Relaxed surfaces of Mg2Ni9Fe3P7 (P-6)

Miller indices refer to the conventional cell with roughly a = 9.0 Å, c = 3.5 Å. A slab's termination, or an adsorbate's site, needn't be the most stable one. Unless it was free, the lattice is the bulk crystal's, which may come from another functional.

A (10-10) slab (6 Fe, 4 Mg, 18 Ni and 14 P atoms), relaxed in RPBE with the first 22 atoms held:
42
Lattice="7.1003 0 0 3.5501 9.1226 0 0 0 21.3324" pbc="T T F"
Ni 5.325 7.593 6.082
Ni 8.875 7.593 6.082
P 1.775 0.773 6.245
P 5.325 0.773 6.245
Ni 3.55 2.28 6.534
Ni 7.1 2.28 6.534
Mg 1.775 4.545 6.725
Mg 5.325 4.545 6.725
P 3.55 6.707 6.993
P 7.1 6.707 6.993
Fe 3.55 8.967 7.247
Fe 7.1 8.967 7.247
Ni 1.775 1.482 8.412
Ni 5.325 1.482 8.412
P 3.55 3.188 8.511
P 7.1 3.188 8.511
Ni 5.325 7.508 8.645
Ni 8.875 7.508 8.645
Ni 3.55 5.399 8.874
Ni 7.1 5.399 8.874
P 0 0.001 9.422
P 3.55 0.001 9.422
Ni 1.775 3.772 9.896
Ni 5.325 3.772 9.896
P 5.325 6.001 10.299
P 8.875 6.001 10.299
Fe 3.55 1.966 10.359
Fe 7.1 1.966 10.359
Fe 3.55 7.32 10.628
Fe 7.1 7.32 10.628
Ni 1.775 0.128 11.188
Ni 5.325 0.128 11.188
P 1.775 2.371 11.769
P 5.325 2.371 11.769
Mg 3.55 4.581 11.933
Mg 7.1 4.581 11.933
Ni 5.325 6.903 12.375
Ni 8.875 6.903 12.375
P 3.55 8.259 12.673
P 7.1 8.259 12.673
Ni 3.55 1.344 12.766
Ni 7.1 1.344 12.766

A (10-10) slab with C added as an adsorbate (1 C, 6 Fe, 4 Mg, 18 Ni and 14 P atoms), relaxed in RPBE with the first 22 atoms held:
43
Lattice="7.1003 0 0 3.5501 9.1226 0 0 0 21.3324" pbc="T T F"
Ni 3.55 1.357 6.059
Ni 7.1 1.357 6.059
P 3.55 8.273 6.143
P 7.1 8.273 6.143
Ni 5.325 6.915 6.427
Ni 8.875 6.915 6.427
Mg 3.55 4.569 6.881
Mg 7.1 4.569 6.881
P 1.775 2.376 7.064
P 5.325 2.376 7.064
Ni 1.775 0.134 7.637
Ni 5.325 0.134 7.637
Fe 3.55 7.319 8.177
Fe 7.1 7.319 8.177
Fe 3.55 1.97 8.464
Fe 7.1 1.97 8.464
P 5.325 5.991 8.485
P 8.875 5.991 8.485
Ni 1.775 3.788 8.947
Ni 5.325 3.788 8.947
P 0 0.001 9.41
P 3.55 0.001 9.41
Ni 3.556 5.406 9.947
Ni 7.095 5.406 9.947
Ni 5.325 7.654 10.047
Ni 8.875 7.676 9.996
P 3.519 3.2 10.302
P 7.131 3.2 10.302
Ni 1.775 1.419 10.371
Ni 5.325 1.612 10.659
Fe 7.172 8.971 11.602
Fe 10.579 8.971 11.602
P 3.601 6.69 11.792
P 7.049 6.69 11.792
Mg 5.325 4.558 12.002
Mg 8.875 4.678 12.134
C 5.325 0.263 12.316
Ni 3.264 2.397 12.294
Ni 7.386 2.397 12.294
P 1.775 0.693 12.587
Ni 8.875 7.458 12.602
Ni 5.325 7.576 12.702
P 5.325 1.941 13.087

A (10-10) slab with C added as an adsorbate (1 C, 6 Fe, 4 Mg, 18 Ni and 14 P atoms), relaxed in RPBE with the first 22 atoms held:
43
Lattice="7.1003 0 0 3.5501 9.1226 0 0 0 21.3324" pbc="T T F"
Ni 5.325 7.593 6.082
Ni 8.875 7.593 6.082
P 1.775 0.773 6.245
P 5.325 0.773 6.245
Ni 3.55 2.28 6.534
Ni 7.1 2.28 6.534
Mg 1.775 4.545 6.725
Mg 5.325 4.545 6.725
P 3.55 6.707 6.993
P 7.1 6.707 6.993
Fe 3.55 8.967 7.247
Fe 7.1 8.967 7.247
Ni 1.775 1.482 8.412
Ni 5.325 1.482 8.412
P 3.55 3.188 8.511
P 7.1 3.188 8.511
Ni 5.325 7.508 8.645
Ni 8.875 7.508 8.645
Ni 3.55 5.399 8.874
Ni 7.1 5.399 8.874
P 0 0.001 9.422
P 3.55 0.001 9.422
Ni 1.773 3.765 9.901
Ni 5.327 3.765 9.901
Fe 3.55 1.964 10.334
P 5.313 5.987 10.282
P 8.887 5.987 10.282
Fe 7.1 1.958 10.366
Fe 3.55 7.321 10.592
Fe 7.1 7.352 10.757
Ni 1.81 0.08 11.286
Ni 5.291 0.08 11.286
P 1.764 2.348 11.785
P 5.336 2.348 11.785
Mg 3.55 4.471 12.035
Mg 7.1 4.593 11.961
C 7.1 8.551 12.249
Ni 5.164 6.671 12.385
Ni 9.037 6.67 12.385
P 3.55 8.216 12.646
Ni 3.55 1.269 12.69
Ni 7.1 1.281 12.745
P 7.101 7.073 13.359

A (10-10) slab (6 Fe, 4 Mg, 18 Ni and 14 P atoms), relaxed in RPBE with the first 22 atoms held:
42
Lattice="7.1003 0 0 3.5501 9.1226 0 0 0 21.3324" pbc="T T F"
Ni 3.55 1.357 6.059
Ni 7.1 1.357 6.059
P 3.55 8.273 6.143
P 7.1 8.273 6.143
Ni 5.325 6.915 6.427
Ni 8.875 6.915 6.427
Mg 3.55 4.569 6.881
Mg 7.1 4.569 6.881
P 1.775 2.376 7.064
P 5.325 2.376 7.064
Ni 1.775 0.134 7.637
Ni 5.325 0.134 7.637
Fe 3.55 7.319 8.177
Fe 7.1 7.319 8.177
Fe 3.55 1.97 8.464
Fe 7.1 1.97 8.464
P 5.325 5.991 8.485
P 8.875 5.991 8.485
Ni 1.775 3.788 8.947
Ni 5.325 3.788 8.947
P 0 0.001 9.41
P 3.55 0.001 9.41
Ni 3.55 5.409 9.965
Ni 7.1 5.409 9.965
Ni 5.325 7.622 10.054
Ni 8.875 7.623 10.054
P 3.55 3.19 10.319
P 7.1 3.19 10.319
Ni 1.775 1.408 10.354
Ni 5.325 1.408 10.354
Fe 3.55 8.945 11.586
Fe 7.1 8.945 11.586
P 3.55 6.687 11.833
P 7.1 6.687 11.833
Mg 1.775 4.539 12.102
Mg 5.325 4.539 12.102
Ni 3.55 2.262 12.275
Ni 7.101 2.262 12.275
P 1.775 0.758 12.549
P 5.325 0.758 12.549
Ni 5.325 7.565 12.705
Ni 8.875 7.565 12.705

A (10-10) slab with O added as an adsorbate (6 Fe, 4 Mg, 18 Ni, 1 O and 14 P atoms), relaxed in RPBE with the first 22 atoms held:
43
Lattice="7.1003 0 0 3.5501 9.1226 0 0 0 21.3324" pbc="T T F"
Ni 5.325 7.593 6.082
Ni 8.875 7.593 6.082
P 1.775 0.773 6.245
P 5.325 0.773 6.245
Ni 3.55 2.28 6.534
Ni 7.1 2.28 6.534
Mg 1.775 4.545 6.725
Mg 5.325 4.545 6.725
P 3.55 6.707 6.993
P 7.1 6.707 6.993
Fe 3.55 8.967 7.247
Fe 7.1 8.967 7.247
Ni 1.775 1.482 8.412
Ni 5.325 1.482 8.412
P 3.55 3.188 8.511
P 7.1 3.188 8.511
Ni 5.325 7.508 8.645
Ni 8.875 7.508 8.645
Ni 3.55 5.399 8.874
Ni 7.1 5.399 8.874
P 0 0.001 9.422
P 3.55 0.001 9.422
Ni 5.325 3.781 9.784
Ni 1.775 3.759 9.875
P 5.325 6.012 10.309
P 8.875 5.961 10.29
Fe 3.596 1.998 10.405
Fe 7.055 1.998 10.405
Fe 3.52 7.304 10.642
Fe 7.13 7.304 10.642
Ni 1.775 0.125 10.841
Ni 5.325 0.064 11.395
P 1.775 2.284 11.688
P 5.325 2.31 11.731
Mg 3.625 4.584 12.047
Mg 7.025 4.584 12.047
Ni 5.325 7.042 12.341
Ni 8.875 6.712 12.381
Ni 3.391 1.112 12.706
Ni 7.259 1.112 12.706
O 5.325 3.594 12.807
P 3.436 8.072 12.797
P 7.214 8.072 12.797

A (10-10) slab with O added as an adsorbate (6 Fe, 4 Mg, 18 Ni, 1 O and 14 P atoms), relaxed in RPBE with the first 22 atoms held:
43
Lattice="7.1003 0 0 3.5501 9.1226 0 0 0 21.3324" pbc="T T F"
Ni 3.55 1.357 6.059
Ni 7.1 1.357 6.059
P 3.55 8.273 6.143
P 7.1 8.273 6.143
Ni 5.325 6.915 6.427
Ni 8.875 6.915 6.427
Mg 3.55 4.569 6.881
Mg 7.1 4.569 6.881
P 1.775 2.376 7.064
P 5.325 2.376 7.064
Ni 1.775 0.134 7.637
Ni 5.325 0.134 7.637
Fe 3.55 7.319 8.177
Fe 7.1 7.319 8.177
Fe 3.55 1.97 8.464
Fe 7.1 1.97 8.464
P 5.325 5.991 8.485
P 8.875 5.991 8.485
Ni 1.775 3.788 8.947
Ni 5.325 3.788 8.947
P 0 0.001 9.41
P 3.55 0.001 9.41
Ni 3.55 5.429 9.962
Ni 7.1 5.38 9.968
Ni 5.33 7.631 10.049
Ni 8.871 7.631 10.049
P 7.1 3.142 10.297
Ni 1.762 1.456 10.372
Ni 5.338 1.456 10.372
P 3.55 3.249 10.368
Fe 3.55 8.963 11.587
Fe 7.1 8.984 11.57
P 7.1 6.767 11.722
P 3.55 6.649 11.883
Ni 3.55 2.26 12.259
Ni 7.1 2.26 12.358
Mg 5.441 4.603 12.447
Mg 8.759 4.603 12.447
P 1.773 0.758 12.553
P 5.327 0.758 12.553
Ni 5.338 7.579 12.683
Ni 8.863 7.579 12.683
O 7.1 3.939 13.254

A (10-10) slab with O added as an adsorbate (6 Fe, 4 Mg, 18 Ni, 1 O and 14 P atoms), relaxed in RPBE with the first 22 atoms held:
43
Lattice="7.1003 0 0 3.5501 9.1226 0 0 0 21.3324" pbc="T T F"
Ni 5.325 7.593 6.082
Ni 8.875 7.593 6.082
P 1.775 0.773 6.245
P 5.325 0.773 6.245
Ni 3.55 2.28 6.534
Ni 7.1 2.28 6.534
Mg 1.775 4.545 6.725
Mg 5.325 4.545 6.725
P 3.55 6.707 6.993
P 7.1 6.707 6.993
Fe 3.55 8.967 7.247
Fe 7.1 8.967 7.247
Ni 1.775 1.482 8.412
Ni 5.325 1.482 8.412
P 3.55 3.188 8.511
P 7.1 3.188 8.511
Ni 5.325 7.508 8.645
Ni 8.875 7.508 8.645
Ni 3.55 5.399 8.874
Ni 7.1 5.399 8.874
P 0 0.001 9.422
P 3.55 0.001 9.422
Ni 1.775 3.767 9.898
Ni 5.325 3.786 9.912
P 5.325 5.982 10.347
P 8.875 6.006 10.278
Fe 3.584 1.963 10.366
Fe 7.067 1.963 10.366
Fe 3.533 7.316 10.608
Fe 7.117 7.316 10.608
Ni 1.775 0.115 11.051
Ni 5.325 0.102 11.294
P 1.775 2.291 11.672
P 5.325 2.383 11.806
Mg 3.426 4.618 12.316
Mg 7.224 4.618 12.316
Ni 5.325 6.943 12.336
Ni 8.875 6.924 12.445
Ni 3.501 1.303 12.74
Ni 7.149 1.303 12.74
P 3.55 8.22 12.68
P 7.1 8.22 12.68
O 8.875 5.113 13.235
